Relaxed structures: amorphous SiO2/HfO2 with an oxide layer of 75% Nb and 25% U

Each slab has the added oxide between SiO2 below and HfO2 above. Learned potentials melted, quenched and relaxed it. DFT then relaxed only its middle, for up to 12 steps.

A slab (Hf24Nb6O117Si24U2), relaxed in r2SCAN:
173
Lattice="10.5 0 0 0 10.5 0 0 0 30" pbc="T T F"
O 8.244 7.063 5.146
O 8.393 4.509 5.156
O 7.973 9.884 5.23
O 0.347 5.81 5.367
O 7.394 2.097 5.498
O 5.726 4.216 5.631
O 3.001 4.612 5.66
Si 9.213 5.822 5.682
O 9.852 1.128 5.834
Si 7.237 3.66 5.934
Si 8.248 0.815 6.006
Si 8.273 8.459 5.987
O 0.649 3.451 6.077
Si 1.443 4.853 6.17
O 4.195 2.248 6.267
Si 4.308 3.884 6.354
O 9.821 8.393 6.424
Si 0.405 1.994 6.714
O 1.873 1.411 6.965
O 1.326 9.439 7.234
O 9.158 5.789 7.309
Si 3.43 1.327 7.354
O 7.431 8.527 7.402
O 7.485 3.846 7.547
O 3.8 10.243 7.459
O 7.784 0.582 7.56
O 1.698 5.361 7.701
Si 0.031 8.687 7.827
O 4.382 4.26 7.958
O 3.086 7.684 8.021
O 10.147 2.132 8.11
Si 2.68 9.255 8.082
Si 8.338 4.94 8.405
Si 7.905 9.722 8.441
Si 1.965 6.646 8.64
O 0.535 7.417 8.697
O 3.798 1.893 8.827
O 9.495 9.501 8.771
Si 4.074 3.418 9.314
O 9.324 4.121 9.414
O 7.595 5.946 9.476
Si 9.784 2.586 9.586
O 6.884 9.791 9.644
O 2.298 9.512 9.671
O 2.603 6.345 10.072
O 8.61 1.642 10.19
O 5.441 3.61 10.188
O 2.852 3.886 10.281
O 0.534 2.389 10.599
Si 7.838 6.367 11.048
Si 2.739 5.229 11.247
Si 1.768 9.16 11.172
Si 6.862 9.374 11.191
O 7.602 7.951 11.319
O 0.59 8.056 11.324
O 9.364 6.057 11.482
O 5.334 9.299 11.646
O 1.257 0.069 11.785
Si 8.251 1.487 11.772
O 7.584 0.04 12.035
Si 0.64 1.566 12.001
Nb 5.769 3.883 12.008
O 6.771 5.583 12.005
O 7.323 2.788 12.073
O 1.391 5.569 12.133
Si 0.196 6.704 12.143
O 2.941 8.511 12.085
O 4.085 5.165 12.151
O 4.655 2.457 12.54
O 9.637 1.512 12.61
Si 4.29 8.979 12.826
O 1.637 2.27 13.048
Hf 3.378 1.636 13.681
O 10.298 7.186 13.666
O 3.92 10.272 13.687
O 4.973 7.882 13.819
O 5.915 4.211 14.23
O 7.143 1.554 14.326
U 5.763 6.196 14.724
O 7.638 6.619 14.73
O 8.791 9.574 15.198
Nb 9.771 7.957 15.321
O 3.743 2.193 15.473
O 3.947 5.935 15.643
U 6.79 2.589 15.719
O 0.969 8.649 15.736
O 8.059 4.167 16.082
O 6.045 0.539 16.608
O 0.563 2.111 16.565
O 10.039 6.413 16.592
O 8.528 1.247 16.718
O 6.169 6.511 16.794
O 8.403 8.057 16.901
Nb 7.735 9.963 16.888
Hf 2.516 2.306 17.016
O 2.458 4.237 16.97
O 3.104 0.015 17.104
O 5.831 3.435 17.116
Si 3.142 5.672 17.074
Hf 8.118 5.875 17.122
O 2.052 6.887 17.207
Nb 1.95 8.949 17.396
O 0.475 10.053 17.721
Nb 10.18 1.306 17.982
O 6.146 9.12 18.036
Nb 4.81 0.024 18.237
O 4.046 5.727 18.433
O 4.017 1.995 18.475
O 3.794 8.651 18.506
O 8.518 10.089 18.593
Hf 0.346 6.459 18.656
O 9.143 5.264 18.761
Hf 5.604 7.145 18.79
O 1.478 1.793 18.888
O 6.558 5.269 19.088
O 6.426 1.431 19.18
O 9.246 2.356 19.177
Hf 5.71 3.375 19.172
O 1.424 8.28 19.155
O 1.437 5.114 19.317
O 7.608 7.395 19.318
O 4.379 0.048 20.091
Hf 2.832 1.695 20.366
Hf 8.611 8.862 20.377
Hf 7.961 1.488 20.499
O 4.225 3.543 20.47
Hf 8.122 5.614 20.486
O 9.925 6.973 20.472
Hf 3.179 8.735 20.533
O 9.753 0.23 20.578
O 7.214 3.465 20.627
O 4.967 7.319 20.648
Hf 2.735 5.006 20.764
O 2.049 10.436 20.977
O 1.798 3.275 21.252
O 2.268 7.088 21.307
O 7.326 10.106 21.282
O 7.639 7.471 21.835
O 9.237 4.749 22.137
O 9.794 8.792 22.125
O 4.108 5.191 22.329
Hf 0.033 0.221 22.404
O 6.739 1.809 22.439
O 6.636 5.256 22.448
O 4.126 1.811 22.489
O 9.446 1.914 22.467
O 4.176 8.661 22.454
O 1.354 5.284 22.672
Hf 0.685 7.28 22.655
Hf 5.616 3.537 22.825
Hf 0.284 3.482 22.932
Hf 5.722 7.071 22.855
O 1.426 1.625 22.997
Hf 5.523 0.25 23.168
O 1.448 9.228 23.202
Hf 8.297 8.492 23.527
O 6.321 9.019 23.657
Hf 8.208 5.184 23.85
O 9.601 6.917 23.863
Hf 8.076 1.871 24.003
Hf 2.902 5.287 23.975
O 9.036 10.392 23.965
Hf 3.001 2.007 24.136
Hf 3.142 8.633 24.112
O 6.97 3.623 24.333
O 4.249 3.608 24.365
O 4.327 6.899 24.374
O 7.171 6.858 24.352
O 1.872 7.042 24.416
O 9.445 3.541 24.485
O 1.771 3.616 24.537
O 3.703 0.088 24.56
O 6.46 0.928 24.743

A slab (Hf24Nb6O117Si24U2), relaxed in r2SCAN:
173
Lattice="10.5 0 0 0 10.5 0 0 0 30" pbc="T T F"
O 4.413 2.258 5.262
O 3.94 5.146 5.312
O 2.058 3.404 5.451
O 4.41 7.723 5.566
O 2.868 0.084 5.723
O 1.858 6.798 5.722
O 5.436 10.142 5.654
Si 3.628 3.621 5.796
O 9.622 7.086 5.77
O 7.02 7.79 5.928
Si 4.308 0.776 6.011
O 0.536 1.276 5.96
Si 3.434 6.524 6.048
O 0.703 9.109 6.141
Si 5.616 8.594 6.217
O 10.113 3.799 6.292
Si 0.883 2.815 6.38
O 7.891 5.193 6.401
Si 0.564 7.515 6.398
Si 8.194 6.815 6.522
Si 1.424 10.497 6.459
O 8.135 2.381 7.113
Si 8.693 3.921 7.065
O 3.928 3.719 7.385
O 4.317 1.161 7.603
O 3.536 6.479 7.658
O 5.439 8.671 7.834
O 1.507 2.741 7.896
O 0.491 7.145 7.995
O 1.609 0.13 8.081
O 6.822 0.281 8.131
O 8.406 7.182 8.102
Si 4.563 2.6 8.34
Si 7.302 1.797 8.397
O 6.127 2.892 8.437
O 8.848 4.271 8.626
Si 1.221 1.483 8.884
O 10.116 1.469 8.969
Si 9.74 7.282 9.041
Si 6.03 9.64 8.985
Si 3.776 6.254 9.204
O 3.426 4.817 9.795
O 4.707 10.197 9.757
O 7.869 1.876 9.899
O 4.265 2.235 9.912
O 9.857 6.029 10.076
O 9.798 8.601 10.056
O 6.997 9.014 10.072
Si 9.019 4.644 10.196
O 4.344 7.287 10.188
O 1.732 1.529 10.386
Si 9.399 1.817 10.373
Si 4.746 0.917 10.823
O 9.783 3.336 10.863
O 7.644 4.922 10.984
O 9.718 0.552 11.321
Si 3.705 4.449 11.427
O 6.214 0.669 11.512
Si 9.584 9.417 11.48
O 5.25 4.067 11.583
Si 6.718 9.594 11.594
Si 2.296 1.77 11.892
O 3.67 0.931 12.011
O 2.617 3.378 11.975
O 3.273 5.749 12.234
O 8.148 9.293 12.235
Si 6.649 4.621 12.252
O 2.72 8.572 12.303
O 5.569 8.766 12.263
Nb 4.095 7.559 12.386
O 0.045 9.057 12.731
O 0.108 6.202 12.897
O 1.304 1.453 13.079
O 6.29 5.917 13.134
O 7.253 3.433 13.156
O 10.031 3.698 13.882
U 1.044 4.802 13.948
O 8.944 1.28 14.319
O 4.498 7.454 14.257
U 0.125 0.237 14.419
Hf 0.316 7.653 14.357
O 2.031 6.555 14.507
O 1.626 9.282 14.807
Nb 7.951 3.012 14.919
O 4.497 4.704 15.237
Hf 5.861 6.054 15.193
O 9.607 9.061 15.343
O 10.263 5.982 15.431
O 1.869 3.876 15.55
O 7.529 4.862 15.533
Hf 3.263 8.135 15.79
O 6.662 2.155 15.871
O 0.508 1.286 15.979
O 9.19 3.165 16.384
O 6.953 9.178 16.427
Nb 3.475 3.923 16.678
O 4.998 7.133 16.69
O 3.905 2.184 16.756
O 4.028 9.555 16.772
O 1.934 7.454 17.04
Hf 9.376 5.184 17.105
O 8.416 7.008 17.108
Nb 8.581 8.832 17.299
Hf 5.765 2.146 17.727
O 8.783 0.531 17.825
Nb 10.16 1.905 17.759
O 5.256 4.15 17.793
Hf 5.522 8.818 17.856
O 0.175 3.739 18.145
O 10.409 8.722 18.137
O 2.778 4.552 18.33
O 5.613 0.324 18.421
O 1.083 0.976 18.402
Si 0.997 7.555 18.358
O 0.19 6.124 18.451
O 8.066 4.713 18.641
O 7.582 9.018 18.942
O 7.151 2.268 19.316
O 4.852 6.412 19.462
O 4.478 2.367 19.554
Hf 4.514 4.424 19.708
O 1.93 7.556 19.685
O 4.473 8.962 19.675
O 9.494 2.099 19.762
Hf 1.11 4.641 19.804
Hf 8.071 0.369 19.869
Nb 8.068 3.801 20.174
Hf 4.547 0.498 20.264
O 1.615 2.861 20.313
Hf 0.931 1.041 20.429
Hf 3.688 7.373 20.596
O 2.653 0.015 20.838
O 6.337 4.45 20.781
O 9.738 4.62 20.785
O 2.897 5.226 20.817
O 9.759 10.321 20.814
O 6.352 0.007 20.92
O 0.986 1.149 22.49
O 4.487 1.147 22.488
O 7.988 1.147 22.488
O 0.986 6.4 22.497
O 4.486 6.398 22.492
O 7.991 6.397 22.495
O 0.988 3.874 22.69
O 4.487 3.873 22.688
O 7.99 3.872 22.688
O 0.989 9.122 22.687
O 4.489 9.121 22.684
O 7.992 9.12 22.687
Hf 2.738 4.988 22.98
Hf 6.239 4.986 22.979
Hf 9.739 4.988 22.981
Hf 2.739 10.236 22.973
Hf 6.241 10.235 22.972
Hf 9.74 10.236 22.974
Hf 0.988 2.4 24.076
Hf 4.488 2.398 24.073
Hf 7.989 2.398 24.074
Hf 7.991 7.65 24.078
Hf 0.989 7.652 24.08
Hf 4.489 7.651 24.076
O 2.741 1.105 24.443
O 6.238 1.106 24.441
O 9.736 1.104 24.446
O 6.236 6.357 24.447
O 2.737 3.546 24.503
O 6.238 3.546 24.501
O 9.739 3.545 24.503
O 2.744 6.357 24.452
O 9.737 6.355 24.456
O 2.738 8.799 24.5
O 6.24 8.798 24.499
O 9.741 8.797 24.503

A slab (Hf24Nb6O117Si24U2), relaxed in r2SCAN:
173
Lattice="10.5 0 0 0 10.5 0 0 0 30" pbc="T T F"
O 0.461 9.756 5.171
O 0.655 1.933 5.277
O 9.621 7.134 5.367
O 3.019 0.403 5.604
O 9.746 4.379 5.671
Si 1.363 0.512 5.781
Si 9.87 8.713 5.865
O 8.379 9.39 5.855
Si 10.28 2.947 6.262
Si 9.252 5.818 6.314
O 5.738 10.232 6.284
O 7.651 5.815 6.72
O 3.642 8.702 6.722
Si 4.124 10.233 6.662
O 8.962 2.128 6.8
O 4.944 6.432 6.798
Si 7.14 9.61 6.912
O 2.16 6.698 7.261
O 0.056 8.493 7.318
O 1.25 0.537 7.397
Si 3.674 7.267 7.433
Si 6.43 6.566 7.512
O 0.745 3.134 7.577
O 6.796 8.162 7.575
O 10.139 5.967 7.671
Si 0.728 7.141 7.913
O 7.773 0.113 8.025
O 4.055 0.388 8.155
Si 8.644 1.46 8.252
Si 0.999 1.764 8.434
O 6.143 5.999 9.034
O 3.961 7.389 9.028
O 10.055 1.3 9.054
O 7.787 2.533 9.145
O 2.195 1.706 9.513
O 0.684 7.496 9.517
Si 3.392 0.581 9.595
Si 4.94 6.48 10.012
O 2.779 9.67 10.128
O 4.591 1.168 10.473
O 9.092 9.067 10.497
Si 7.876 3.156 10.641
O 4.259 5.125 10.578
O 8.06 4.775 10.706
Si 10.32 8.029 10.789
O 7.07 0.3 11.093
O 5.532 7.398 11.227
O 9.234 2.604 11.357
O 2.689 7.038 11.41
Si 2.544 8.654 11.389
Si 5.813 1.276 11.508
O 6.524 2.735 11.469
O 0.958 4.184 11.502
O 9.642 6.785 11.555
O 0.924 8.86 11.748
Si 8.217 9.816 11.661
Si 8.583 5.637 11.994
U 2.866 5.058 12.184
Si 10.258 3.475 12.282
O 3.203 3.325 12.532
O 3.618 9.168 12.467
O 9.356 0.044 12.586
Si 6.371 7.532 12.626
O 7.407 8.775 12.576
O 7.305 6.222 12.761
O 5.107 0.873 12.921
O 9.339 4.612 13.004
O 0.264 2.385 13.417
Si 3.892 10.422 13.447
Nb 0.44 0.543 13.505
O 2.365 0.533 13.529
O 1.801 5.78 13.798
O 4.69 5.027 13.871
O 5.45 7.684 13.926
O 4.411 9.858 14.862
O 10.493 0.038 15.148
Si 5.082 8.466 15.404
U 5.062 5.2 15.693
O 7.619 5.453 15.69
Hf 1.477 5.919 15.734
O 3.899 7.308 15.784
O 10.325 4.858 15.892
O 1.38 8.03 15.873
O 3.108 4.77 16.082
O 6.525 8.177 16.086
O 5.68 3.308 16.16
Si 8.816 4.518 16.352
O 8.376 2.972 16.469
O 9.336 7.808 16.74
Hf 10.356 9.449 16.912
Hf 7.645 6.998 17.159
Nb 2.779 8.263 17.237
O 4.575 9.086 17.185
O 6.039 0.749 17.407
O 1.788 9.972 17.446
Nb 6.779 2.39 17.48
O 8.945 0.118 17.636
O 5.614 5.669 17.622
O 2.069 6.546 17.762
O 8.659 5.189 17.872
O 5.807 3.155 18.896
Hf 5.071 10.171 18.854
O 7.94 1.979 19.139
O 3.191 8.904 19.128
O 3.549 4.041 19.239
O 7.551 7.224 19.157
O 0.016 9.3 19.15
O 3.614 1.014 19.302
O 0.142 4.157 19.325
O 0.199 1.292 19.422
Nb 8.887 0.189 19.544
O 0.064 6.581 19.482
O 7.093 9.909 19.463
Hf 1.803 0.006 19.615
Hf 1.88 5.322 19.646
O 3.764 6.419 19.558
Nb 5.196 5.11 19.667
Nb 9.046 5.323 19.816
O 7.155 4.809 19.994
O 5.202 9.112 20.682
Hf 3.689 2.559 20.769
Hf 7.079 2.829 20.838
Hf 7.088 8.201 20.823
Hf 0.207 2.722 20.851
Hf 3.61 7.894 20.901
Hf 0.074 8.029 20.867
O 8.901 9.232 21.027
O 1.934 3.834 21.074
O 1.801 9.142 21.123
O 5.493 1.479 21.233
O 9.017 3.913 21.162
O 5.172 3.987 21.218
O 5.517 6.642 21.23
O 1.955 1.333 21.273
O 8.863 1.363 21.287
O 1.872 6.582 21.275
O 8.875 6.65 21.323
O 0.157 2.513 22.959
O 3.654 2.514 22.956
O 7.156 2.515 22.957
O 0.159 7.765 22.953
O 3.657 7.764 22.954
O 7.16 7.766 22.953
O 3.656 10.487 23.149
O 0.154 5.237 23.153
O 3.657 5.237 23.152
O 7.155 5.237 23.151
O 0.156 10.486 23.153
O 7.158 10.489 23.151
Hf 1.906 1.101 23.441
Hf 5.407 1.102 23.438
Hf 8.908 1.102 23.442
Hf 1.906 6.351 23.437
Hf 5.406 6.353 23.438
Hf 8.904 6.351 23.439
Hf 0.155 3.765 24.543
Hf 3.656 3.765 24.541
Hf 7.154 3.765 24.541
Hf 0.156 9.013 24.54
Hf 3.656 9.015 24.539
Hf 7.157 9.016 24.539
O 1.906 2.469 24.913
O 5.405 2.469 24.911
O 8.907 2.47 24.914
O 1.906 7.719 24.908
O 5.408 7.721 24.909
O 8.906 7.72 24.91
O 1.906 4.911 24.964
O 5.406 4.911 24.966
O 8.902 4.911 24.967
O 1.907 10.16 24.966
O 5.406 10.161 24.963
O 8.906 10.162 24.968

A slab (Hf24Nb6O117Si24U2), relaxed in r2SCAN:
173
Lattice="10.5 0 0 0 10.5 0 0 0 30" pbc="T T F"
O 3.448 8.718 5.191
O 0.634 7.739 5.346
O 6.03 9.548 5.321
O 8.596 8.468 5.679
O 4.009 0.845 5.787
Si 2.166 7.961 5.917
Si 4.506 9.771 5.902
O 7.993 0.663 5.952
O 9.42 3.087 6.071
O 2.666 6.396 6.143
Si 7.485 9.611 6.093
O 9.349 5.873 6.162
Si 9.773 7.464 6.235
O 10.472 0.589 6.337
O 3.148 3.468 6.255
Si 9.185 1.55 6.63
Si 3.411 1.947 6.85
Si 9.834 4.478 6.876
Si 2.521 4.906 6.851
O 0.948 4.583 7.025
O 1.863 9.152 7.031
Si 1.078 0.036 7.392
O 2.069 1.305 7.508
O 4.611 9.432 7.5
O 7.209 9.273 7.656
O 10.144 7.732 7.812
O 4.399 2.02 8.147
O 8.902 1.745 8.231
O 3.348 5.159 8.208
O 9.188 4.302 8.365
Si 5.838 8.989 8.454
O 0.243 10.16 8.732
O 5.655 7.423 8.843
Si 10.254 8.653 9.139
O 6.926 5.266 9.473
Si 4.526 2.101 9.737
Si 8.417 4.694 9.723
Si 3.494 4.992 9.833
Si 8.88 1.847 9.851
O 5.862 9.756 9.86
O 8.854 8.417 9.98
O 4.241 3.611 10.07
Si 5.987 6.449 10.057
O 6.003 1.793 10.26
O 0.598 7.81 10.299
O 8.256 3.245 10.409
O 8.139 0.57 10.54
O 10.357 1.856 10.495
O 4.501 6.04 10.511
O 3.588 1.084 10.618
O 9.276 5.781 10.569
Si 6.561 0.372 10.776
O 2.184 4.984 10.801
Si 9.647 7.319 10.963
O 6.733 7.1 11.329
Si 3.037 1.435 12.1
Si 0.239 2.011 12.055
O 1.504 0.984 12.178
O 6.118 0.053 12.307
O 3.19 3.017 12.329
Si 2.136 4.255 12.271
O 0.678 3.553 12.379
O 9.371 7.507 12.543
O 9.665 1.58 13.191
O 8.103 5.014 13.192
U 7.453 6.675 13.245
O 3.829 0.871 13.418
O 2.657 5.1 13.548
O 5.524 5.724 13.562
Si 5.691 9.722 13.609
O 6.809 8.539 13.728
O 4.295 8.847 13.76
O 4.975 3.056 14.642
O 1.59 1.587 14.8
U 4.35 4.843 14.896
O 9.905 9.9 14.915
O 5.716 0.1 15.021
Nb 10.305 1.52 15.04
O 1.584 8.211 15.116
Nb 3.584 1.464 15.249
O 0.111 6.129 15.203
O 9.953 3.436 15.267
O 8.349 7.216 15.305
Nb 10.172 8.145 15.428
Nb 3.363 8.491 15.368
O 3.734 6.57 15.457
O 2.959 10.331 15.763
O 2.913 3.217 15.944
Si 10.235 4.827 16.038
O 6.197 5.692 16.308
O 10.037 1.29 16.878
Nb 7.463 6.784 16.926
O 6.811 8.635 16.918
Nb 6.178 10.457 16.94
O 4.572 1.249 17.084
O 7.454 1.16 17.127
O 8.983 5.233 17.073
O 4.201 8.597 17.094
O 0.917 4.492 17.168
O 9.905 8.289 17.209
Si 2.368 3.823 17.352
O 3.488 4.967 17.583
Hf 9.046 1.405 18.608
O 2.466 2.731 18.555
O 7.92 3.254 18.793
O 8.078 6.865 18.809
O 8.157 9.982 18.919
O 5.58 10.29 18.912
O 5.568 6.688 18.976
Hf 9.329 4.792 19.145
Hf 4.37 8.464 19.081
O 10.357 3.035 19.165
O 0.06 6.581 19.183
O 0.099 10.31 19.154
Hf 4.132 1.421 19.285
O 5.121 3.254 19.265
Hf 9.571 8.507 19.284
Hf 4.255 5.159 19.421
O 3.068 9.963 19.457
O 3.075 7.084 19.684
Hf 1.359 3.072 20.519
Hf 6.793 3.164 20.486
O 2.618 4.744 20.494
O 7.962 1.445 20.557
O 7.976 4.976 20.646
Hf 1.403 6.477 20.604
Hf 6.904 6.744 20.584
Hf 6.956 10.186 20.57
Hf 1.442 10.376 20.603
O 2.737 1.566 20.74
O 0.537 8.439 20.947
O 8.15 8.395 20.863
O 5.504 8.48 20.927
O 5.459 1.344 20.967
O 0.16 4.833 21.031
O 5.502 5.051 21.073
O 0.252 1.437 21.153
O 1.408 3.186 22.7
O 6.658 3.175 22.701
O 1.411 6.674 22.695
O 6.66 6.678 22.698
O 1.41 10.177 22.699
O 6.661 10.172 22.7
O 4.133 3.175 22.893
O 9.381 3.18 22.891
O 4.135 6.675 22.891
O 9.384 6.678 22.888
O 4.135 10.174 22.891
O 9.386 10.18 22.893
Hf 5.249 1.424 23.184
Hf 10.499 1.431 23.183
Hf 0.002 4.929 23.181
Hf 5.25 4.926 23.183
Hf 0.002 8.426 23.179
Hf 5.253 8.424 23.184
Hf 2.665 3.177 24.282
Hf 7.915 3.177 24.284
Hf 2.666 6.674 24.279
Hf 7.918 6.675 24.281
Hf 2.666 10.174 24.281
Hf 7.916 10.175 24.282
O 1.372 1.432 24.653
O 3.812 1.423 24.706
O 6.622 1.426 24.654
O 9.063 1.428 24.709
O 1.373 4.932 24.657
O 3.815 4.925 24.707
O 6.624 4.929 24.654
O 9.066 4.927 24.707
O 1.374 8.426 24.651
O 3.815 8.424 24.707
O 6.625 8.427 24.657
O 9.066 8.425 24.703

A slab (Hf24Nb6O117Si24U2), relaxed in r2SCAN:
173
Lattice="10.5 0 0 0 10.5 0 0 0 30" pbc="T T F"
O 0.962 0.732 5.319
O 6.463 9.793 5.266
O 8.982 10.395 5.327
O 3.79 0.089 5.547
O 8.366 7.775 5.504
O 9.45 2.54 5.567
O 7.145 3.904 5.646
Si 7.912 9.303 5.845
Si 9.97 1.032 5.927
O 9.337 5.275 5.877
O 4.889 5.607 5.95
O 4.597 8.189 5.994
Si 5.062 9.721 6.104
Si 2.286 0.317 6.183
O 4.737 3.018 6.19
Si 8.681 3.822 6.214
Si 5.747 4.28 6.381
Si 9.066 6.73 6.558
Si 4.341 6.861 6.855
O 0.046 7.358 6.888
O 1.889 9.407 6.895
O 2.49 1.681 7.057
O 2.732 6.909 7.2
Si 3.699 2.698 7.379
O 9.979 0.842 7.543
Si 1.471 7.931 7.452
O 7.829 9.237 7.478
O 5.452 10.163 7.643
O 8.748 3.639 7.834
O 8.011 6.479 7.818
O 3.157 4.156 7.92
O 6.177 4.528 7.932
O 5.326 6.929 8.164
Si 6.609 5.971 8.539
Si 6.807 9.943 8.533
O 4.516 2.015 8.598
O 0.675 4.201 8.558
O 1.22 8.079 9.029
Si 0.144 0.639 9.052
Si 9.791 3.492 9.069
O 1.763 0.345 9.222
Si 2.167 4.489 9.202
O 7.22 0.832 9.334
O 10.264 2.072 9.673
O 6.398 8.898 9.719
O 9.706 6.48 9.891
O 1.856 5.856 10.048
O 9.982 9.99 10.011
Si 4.167 2.47 10.14
O 7.042 5.895 10.082
Si 0.708 7.018 10.139
O 3.049 3.648 10.296
O 9.005 4.1 10.335
O 3.833 9.301 10.491
Si 8.549 5.613 10.644
Si 2.682 10.479 10.554
O 5.669 2.681 10.718
Si 6.68 1.391 10.794
O 3.479 1.295 10.981
Si 5.408 9.206 10.985
Si 0.149 9.495 11.438
O 5.878 0.171 11.498
O 0.511 7.908 11.479
O 1.575 10.209 11.694
O 7.739 1.845 11.932
O 8.514 5.828 12.221
O 5.721 8.171 12.182
O 9.626 9.987 12.588
Si 6.206 8.114 13.748
Nb 7.207 2.138 13.753
O 7.833 7.877 13.978
O 5.408 2.14 14.116
O 7.886 3.809 14.099
Nb 8.293 5.875 14.116
O 5.62 6.705 14.355
O 3.07 8.737 14.471
Nb 9.538 9.943 14.463
O 5.724 9.377 14.591
O 7.974 0.726 14.674
O 10.449 8.41 14.668
O 9.853 5.775 14.798
O 0.196 0.699 15.075
O 4.893 4.484 15.389
Nb 3.989 2.758 15.492
O 3.127 0.999 15.566
O 2.234 3.38 15.64
Si 5.649 5.845 15.765
O 7.312 5.588 15.908
U 3.973 9.341 15.895
O 2.111 6.616 16.209
Hf 1.178 1.874 16.429
U 0.781 7.733 16.644
O 2.2 9.291 16.942
O 10.128 3.042 17.127
O 5.118 6.618 17.051
O 4.52 2.526 17.197
O 10.078 9.187 17.19
Hf 8.586 4.575 17.346
O 5.063 9.848 17.351
O 9.983 6.09 17.47
O 7.061 3.055 17.627
O 1.478 1.415 18.329
O 7.226 5.394 18.685
Nb 5.702 2.55 18.754
O 1.279 7.758 18.899
O 6.676 0.775 18.982
O 1.417 4.477 19.141
Hf 5.394 6.353 19.139
O 4.093 8.112 19.148
O 6.545 8.178 19.061
O 9.479 0.931 19.16
O 4.291 0.966 19.249
O 4.639 4.343 19.2
O 9.339 4.351 19.247
Hf 0.134 2.718 19.331
Hf 10.414 9.613 19.299
O 9.344 7.913 19.384
Hf 0.114 6.111 19.54
Nb 5.348 9.73 19.489
O 6.762 2.866 20.424
O 1.555 9.826 20.451
Hf 7.997 1.025 20.582
Hf 2.796 1.054 20.604
Hf 2.903 4.424 20.56
Hf 7.813 4.622 20.629
Hf 2.654 7.944 20.559
Hf 7.825 7.981 20.652
O 1.512 2.576 20.772
O 4.014 6.233 20.891
O 6.639 6.283 20.899
O 6.674 9.785 20.931
O 1.539 6.261 20.951
O 9.232 9.77 21.045
O 3.981 2.724 21.134
O 9.262 2.676 21.063
O 9.237 6.143 21.099
O 4.047 9.713 21.058
O 2.862 0.979 22.729
O 8.115 0.985 22.715
O 2.863 4.468 22.736
O 8.116 4.48 22.715
O 2.865 7.966 22.728
O 8.118 7.978 22.712
O 0.14 0.981 22.924
O 5.386 0.981 22.913
O 0.141 4.479 22.927
O 5.388 4.479 22.918
O 0.144 7.981 22.919
O 5.389 7.977 22.909
Hf 4.268 2.728 23.215
Hf 9.525 2.731 23.207
Hf 4.271 6.227 23.214
Hf 9.526 6.231 23.203
Hf 4.272 9.727 23.206
Hf 9.527 9.73 23.204
Hf 1.608 0.977 24.316
Hf 6.856 0.981 24.297
Hf 1.606 4.476 24.32
Hf 6.86 4.481 24.3
Hf 1.608 7.976 24.313
Hf 6.859 7.98 24.295
O 0.456 2.728 24.744
O 2.899 2.721 24.693
O 5.708 2.73 24.734
O 8.147 2.734 24.672
O 0.455 6.231 24.74
O 2.898 6.225 24.688
O 5.708 6.234 24.734
O 8.148 6.234 24.667
O 0.457 9.728 24.741
O 2.899 9.722 24.677
O 5.708 9.73 24.727
O 8.147 9.731 24.665
